Relaxed surfaces of NiMoP2O9 (Pnma)

Miller indices refer to the conventional cell with roughly a = 14.0 Å, b = 6.4 Å, c = 8.0 Å. A slab's termination, or an adsorbate's site, needn't be the most stable one. Unless it was free, the lattice is the bulk crystal's, which may come from another functional.

A (001) slab (4 Mo, 4 Ni, 36 O and 8 P atoms), relaxed in r2SCAN+U with the first 24 atoms held:
52
Lattice="6.3429 0 0 0 13.8394 0 0 0 23.7486" pbc="T T F"
O 4.757 10.257 10.056
O 4.757 7.272 10.192
O 3.52 5.212 10.852
O 5.994 5.212 10.852
O 0.308 1.662 10.96
O 2.863 1.662 10.96
P 1.586 2.446 10.955
Mo 1.586 5.133 11.039
P 4.757 6.076 11.146
O 1.586 12.948 11.204
O 4.757 13.413 11.15
O 1.586 10.446 11.609
O 1.586 3.526 12.139
O 1.586 6.028 12.545
O 4.757 6.493 12.598
P 4.757 12.996 12.603
Mo 1.586 12.053 12.71
O 0.308 8.582 12.788
O 2.863 8.582 12.788
P 1.586 9.366 12.794
O 3.52 12.131 12.897
O 5.994 12.131 12.897
O 4.757 0.352 13.556
O 4.757 3.337 13.693
O 4.757 8.035 7.232
O 1.583 7.059 7.305
O 4.758 10.549 7.78
P 1.583 7.663 8.629
Mo 4.755 8.709 8.748
O 0.343 8.563 8.996
O 2.826 8.562 8.995
P 4.758 11.446 9.063
O 3.484 12.32 9.154
O 6.033 12.319 9.155
O 1.585 3.539 9.819
O 1.587 6.56 9.795
Ni 0.055 13.757 10.224
Ni 3.119 13.757 10.223
Ni 0.055 6.837 13.524
Ni 3.12 6.838 13.526
O 1.585 10.458 13.929
O 1.586 13.48 13.954
O 3.486 5.401 14.595
O 6.035 5.399 14.593
P 4.759 4.526 14.686
O 0.347 1.644 14.75
O 2.829 1.643 14.754
Mo 4.761 1.788 15
P 1.588 0.745 15.119
O 4.76 3.63 15.969
O 1.584 0.142 16.443
O 4.762 1.114 16.515

A (001) slab (4 Mo, 4 Ni, 36 O and 8 P atoms, net moment 8 μB), relaxed in r2SCAN+U with the first 24 atoms held:
52
Lattice="6.3429 0 0 0 13.8394 0 0 0 23.7486" pbc="T T F"
O 4.757 10.257 8.807
O 4.757 7.272 8.944
O 3.52 5.212 9.603
O 5.994 5.212 9.603
O 0.308 1.662 9.712
O 2.863 1.662 9.712
P 1.586 2.446 9.706
Mo 1.586 5.133 9.79
P 4.757 6.076 9.897
O 4.757 13.413 9.902
O 1.586 12.948 9.955
O 1.586 10.446 10.361
O 1.586 3.526 10.891
O 1.586 6.028 11.296
O 4.757 6.493 11.35
P 4.757 12.996 11.354
O 0.308 8.582 11.54
O 2.863 8.582 11.54
P 1.586 9.366 11.545
Mo 1.586 12.053 11.461
O 3.52 12.131 11.648
O 5.994 12.131 11.648
O 4.757 0.352 12.308
O 4.757 3.337 12.444
O 4.755 7.872 6.007
O 1.588 6.999 6.066
O 4.757 10.399 6.493
P 1.587 7.648 7.369
Mo 4.757 8.666 7.466
O 0.351 8.54 7.729
O 2.82 8.542 7.731
P 4.757 11.387 7.737
O 3.501 12.267 7.736
O 6.013 12.267 7.736
O 1.586 3.568 8.577
O 1.586 6.546 8.555
Ni 0.054 13.72 8.893
Ni 3.117 13.72 8.893
Ni 0.054 6.8 12.359
Ni 3.117 6.8 12.359
O 1.586 10.487 12.674
O 1.586 13.465 12.697
O 0.352 1.622 13.52
O 2.821 1.621 13.523
P 4.757 4.468 13.514
O 3.502 5.348 13.516
O 6.014 5.347 13.515
Mo 4.758 1.746 13.785
P 1.586 0.729 13.883
O 4.758 3.479 14.759
O 1.582 0.079 15.186
O 4.761 0.952 15.244

A (001) slab with OH added as an adsorbate (1 H, 4 Mo, 4 Ni, 37 O and 8 P atoms, net moment 7 μB), relaxed in r2SCAN+U with the first 14 atoms held:
54
Lattice="6.3429 0 0 0 13.8394 0 0 0 23.7486" pbc="T T F"
O 4.755 7.872 6.006
O 1.588 6.999 6.065
O 4.757 10.399 6.491
P 1.587 7.648 7.367
Mo 4.757 8.666 7.464
O 0.351 8.54 7.727
O 2.82 8.542 7.73
P 4.757 11.387 7.736
O 3.501 12.267 7.735
O 6.013 12.267 7.735
O 1.586 3.568 8.576
O 1.586 6.546 8.554
Ni 0.054 13.72 8.892
Ni 3.117 13.72 8.892
O 4.761 7.083 8.717
O 4.757 10.292 8.833
O 0.325 1.621 9.562
O 2.849 1.62 9.567
O 3.531 5.106 9.64
P 1.587 2.443 9.665
O 5.998 5.13 9.691
Mo 1.59 5.143 9.788
P 4.751 6.032 9.789
O 1.584 12.8 9.909
O 4.757 13.48 10.059
O 1.536 10.067 10.785
O 1.586 3.447 10.878
O 4.726 6.65 11.181
O 1.657 6.048 11.341
P 4.736 12.78 11.417
Mo 1.559 11.875 11.465
O 3.503 11.871 11.49
O 5.969 11.859 11.504
O 4.737 2.792 12.204
P 1.577 9.282 12.191
O 2.852 8.472 12.278
O 0.318 8.506 12.438
Ni 3.223 6.62 12.53
Ni 6.142 6.669 12.598
O 4.737 13.73 12.593
O 1.548 13.285 12.665
O 3.456 4.823 13.014
O 1.631 10.591 13.045
P 4.74 3.995 13.134
O 5.994 4.837 13.091
O 0.316 1.322 13.689
O 2.788 1.315 13.669
O 4.581 7.134 13.739
H 4.528 8.101 13.782
Mo 4.719 1.381 13.932
P 1.55 0.41 13.967
O 4.701 3.192 14.54
O 1.56 13.491 15.209
O 4.715 0.62 15.404

A (001) slab with O added as an adsorbate (4 Mo, 4 Ni, 37 O and 8 P atoms, net moment 8 μB), relaxed in r2SCAN+U with the first 14 atoms held:
53
Lattice="6.3429 0 0 0 13.8394 0 0 0 23.7486" pbc="T T F"
O 4.755 7.872 6.006
O 1.588 6.999 6.065
O 4.757 10.399 6.491
P 1.587 7.648 7.367
Mo 4.757 8.666 7.464
O 0.351 8.54 7.727
O 2.82 8.542 7.73
P 4.757 11.387 7.736
O 3.501 12.267 7.735
O 6.013 12.267 7.735
O 1.586 3.568 8.576
O 1.586 6.546 8.554
Ni 0.054 13.72 8.892
Ni 3.117 13.72 8.892
O 4.757 7.124 8.789
O 4.757 10.28 8.824
O 0.318 1.634 9.566
O 2.854 1.634 9.566
P 1.586 2.437 9.677
O 3.526 5.149 9.716
O 5.988 5.149 9.716
Mo 1.586 5.131 9.764
P 4.757 6.068 9.854
O 1.586 12.893 9.996
O 4.757 13.449 9.985
O 1.586 3.455 10.877
O 1.589 10.269 10.86
O 1.586 6.06 11.324
O 4.757 6.672 11.263
P 4.759 13.016 11.459
Mo 1.586 12.077 11.621
O 3.524 12.114 11.67
O 5.992 12.11 11.667
P 1.586 9.44 12.229
O 4.762 0.355 12.378
Ni 0.033 6.725 12.446
Ni 3.139 6.723 12.447
O 0.33 8.612 12.381
O 2.84 8.61 12.385
O 4.762 3.072 12.556
O 1.585 13.534 12.779
O 1.586 10.732 13.125
O 3.498 5.143 13.415
O 6.016 5.148 13.419
P 4.759 4.305 13.535
O 0.359 1.571 13.86
O 2.818 1.571 13.852
Mo 4.76 1.649 13.981
P 1.59 0.642 14.1
O 4.758 3.448 14.854
O 4.757 0.014 14.954
O 1.594 13.681 15.315
O 4.755 1.141 15.783

A (001) slab with O added as an adsorbate (4 Mo, 4 Ni, 37 O and 8 P atoms, net moment 6 μB), relaxed in r2SCAN+U with the first 14 atoms held:
53
Lattice="6.3429 0 0 0 13.8394 0 0 0 23.7486" pbc="T T F"
O 4.755 7.872 6.006
O 1.588 6.999 6.065
O 4.757 10.399 6.491
P 1.587 7.648 7.367
Mo 4.757 8.666 7.464
O 0.351 8.54 7.727
O 2.82 8.542 7.73
P 4.757 11.387 7.736
O 3.501 12.267 7.735
O 6.013 12.267 7.735
O 1.586 3.568 8.576
O 1.586 6.546 8.554
Ni 0.054 13.72 8.892
Ni 3.117 13.72 8.892
O 4.756 10.289 8.827
O 4.759 7.207 8.93
O 0.312 1.639 9.533
O 2.867 1.642 9.528
O 3.534 5.123 9.613
P 1.589 2.423 9.666
Mo 1.598 5.111 9.732
O 5.996 5.142 9.661
P 4.755 6.027 9.86
O 1.589 13.043 10.011
O 4.761 13.439 10.016
O 1.532 10.423 10.118
O 1.592 3.421 10.869
Mo 1.567 11.67 11.211
O 1.626 5.922 11.326
O 4.744 6.399 11.364
P 4.741 12.775 11.399
O 2.872 8.375 11.529
O 3.502 11.872 11.491
O 5.984 11.871 11.521
O 0.263 8.431 11.803
O 4.725 3.241 12.38
Ni 3.176 6.764 12.408
P 1.622 8.784 12.376
Ni 0.121 6.618 12.496
O 4.719 13.835 12.493
O 1.697 10.268 12.751
O 1.536 13.242 12.833
O 2.749 1.549 13.405
O 0.304 1.557 13.437
P 4.705 4.344 13.486
O 3.457 5.236 13.468
O 1.848 7.657 13.491
O 5.985 5.144 13.588
P 1.525 0.648 13.672
Mo 4.688 1.622 13.682
O 4.61 3.322 14.697
O 1.536 0.078 15.112
O 4.698 0.891 15.174

A (001) slab with O2H added as an adsorbate (1 H, 4 Mo, 4 Ni, 38 O and 8 P atoms, net moment 7 μB), relaxed in r2SCAN+U with the first 14 atoms held:
55
Lattice="6.3429 0 0 0 13.8394 0 0 0 23.7486" pbc="T T F"
O 4.755 7.872 6.006
O 1.588 6.999 6.065
O 4.757 10.399 6.491
P 1.587 7.648 7.367
Mo 4.757 8.666 7.464
O 0.351 8.54 7.727
O 2.82 8.542 7.73
P 4.757 11.387 7.736
O 3.501 12.267 7.735
O 6.013 12.267 7.735
O 1.586 3.568 8.576
O 1.586 6.546 8.554
Ni 0.054 13.72 8.892
Ni 3.117 13.72 8.892
O 4.757 10.289 8.827
O 4.759 7.197 8.896
O 0.319 1.628 9.561
O 2.852 1.628 9.56
P 1.585 2.436 9.674
O 3.529 5.171 9.704
O 5.993 5.158 9.685
Mo 1.59 5.128 9.754
P 4.769 6.075 9.9
O 1.578 12.893 9.951
O 4.756 13.501 10.024
O 1.531 10.269 10.656
O 1.587 3.443 10.876
O 1.579 6.004 11.323
O 4.78 6.556 11.357
P 4.733 12.921 11.439
Mo 1.583 12.008 11.534
O 3.521 11.979 11.548
O 5.986 12.059 11.628
O 2.854 8.583 12.042
P 1.57 9.366 11.972
O 0.315 8.544 12.112
O 4.689 3.143 12.409
O 4.644 0.143 12.508
Ni 0.1 6.688 12.547
Ni 3.086 6.723 12.48
O 1.62 13.419 12.746
O 1.585 10.613 12.946
P 4.759 4.24 13.463
O 3.51 5.133 13.536
O 6.015 5.085 13.468
O 0.297 1.474 13.613
O 2.766 1.537 13.715
Mo 4.712 1.566 13.916
O 1.588 6.942 13.948
P 1.542 0.607 13.994
H 2.441 5.422 14.549
O 4.765 3.305 14.768
O 1.693 6.039 14.917
O 4.734 0.733 15.349
O 1.507 13.749 15.27

A (001) slab with O2H added as an adsorbate (1 H, 4 Mo, 4 Ni, 38 O and 8 P atoms, net moment 9 μB), relaxed in r2SCAN+U with the first 14 atoms held:
55
Lattice="6.3429 0 0 0 13.8394 0 0 0 23.7486" pbc="T T F"
O 4.755 7.872 6.006
O 1.588 6.999 6.065
O 4.757 10.399 6.491
P 1.587 7.648 7.367
Mo 4.757 8.666 7.464
O 0.351 8.54 7.727
O 2.82 8.542 7.73
P 4.757 11.387 7.736
O 3.501 12.267 7.735
O 6.013 12.267 7.735
O 1.586 3.568 8.576
O 1.586 6.546 8.554
Ni 0.054 13.72 8.892
Ni 3.117 13.72 8.892
O 4.757 10.289 8.828
O 4.756 7.183 8.876
O 0.32 1.629 9.558
O 2.854 1.629 9.56
P 1.587 2.435 9.675
O 3.521 5.155 9.683
O 5.986 5.158 9.691
Mo 1.582 5.127 9.755
P 4.751 6.067 9.884
O 1.586 12.888 9.943
O 4.762 13.508 10.027
O 1.559 10.252 10.683
O 1.585 3.442 10.877
O 1.589 6.006 11.328
O 4.741 6.557 11.335
P 4.753 12.91 11.435
Mo 1.604 11.999 11.526
O 3.541 11.97 11.542
O 6.005 12.043 11.607
P 1.578 9.368 12.019
O 2.848 8.568 12.107
O 0.308 8.572 12.156
O 4.744 3.113 12.416
O 4.684 0.118 12.519
Ni 0.059 6.701 12.481
Ni 3.084 6.694 12.523
O 1.653 13.408 12.737
O 1.595 10.629 12.97
P 4.814 4.213 13.469
O 3.538 5.076 13.545
O 6.037 5.093 13.45
O 0.344 1.455 13.626
O 2.813 1.512 13.723
Mo 4.762 1.542 13.925
P 1.589 0.582 13.996
O 1.733 6.892 14.076
H 2.651 5.399 14.622
O 4.825 3.284 14.774
O 1.878 5.998 15.029
O 1.553 13.713 15.266
O 4.785 0.71 15.36

A (001) slab with O2H added as an adsorbate (1 H, 4 Mo, 4 Ni, 38 O and 8 P atoms, net moment 7 μB), relaxed in r2SCAN+U with the first 14 atoms held:
55
Lattice="6.3429 0 0 0 13.8394 0 0 0 23.7486" pbc="T T F"
O 4.755 7.872 6.006
O 1.588 6.999 6.065
O 4.757 10.399 6.491
P 1.587 7.648 7.367
Mo 4.757 8.666 7.464
O 0.351 8.54 7.727
O 2.82 8.542 7.73
P 4.757 11.387 7.736
O 3.501 12.267 7.735
O 6.013 12.267 7.735
O 1.586 3.568 8.576
O 1.586 6.546 8.554
Ni 0.054 13.72 8.892
Ni 3.117 13.72 8.892
O 4.767 7.169 8.849
O 4.757 10.29 8.829
O 0.322 1.625 9.563
O 2.851 1.625 9.55
P 1.588 2.435 9.671
O 6.006 5.141 9.673
O 3.543 5.164 9.704
Mo 1.604 5.128 9.764
P 4.788 6.065 9.869
O 1.568 12.846 9.913
O 4.747 13.497 10.048
O 1.449 10.149 10.643
O 1.596 3.442 10.874
O 1.6 6.01 11.333
O 4.822 6.592 11.308
P 4.699 12.82 11.419
Mo 1.537 11.92 11.467
O 3.478 11.883 11.464
O 5.947 11.926 11.537
O 2.874 8.531 11.99
P 1.569 9.284 11.973
O 0.35 8.43 12.244
O 4.542 2.886 12.299
Ni 3.163 6.694 12.472
Ni 0.062 6.558 12.572
O 4.629 13.781 12.576
O 1.558 13.295 12.692
O 1.602 10.53 12.936
O 6.031 4.786 13.064
P 4.695 4.081 13.242
O 3.535 5.043 13.345
O 0.254 1.335 13.622
O 2.717 1.365 13.718
Mo 4.664 1.453 13.921
P 1.486 0.453 13.981
O 0.933 6.62 14.288
O 2.121 7.289 14.317
H 1.899 8.227 14.492
O 4.752 3.227 14.621
O 1.442 13.532 15.221
O 4.679 0.7 15.402
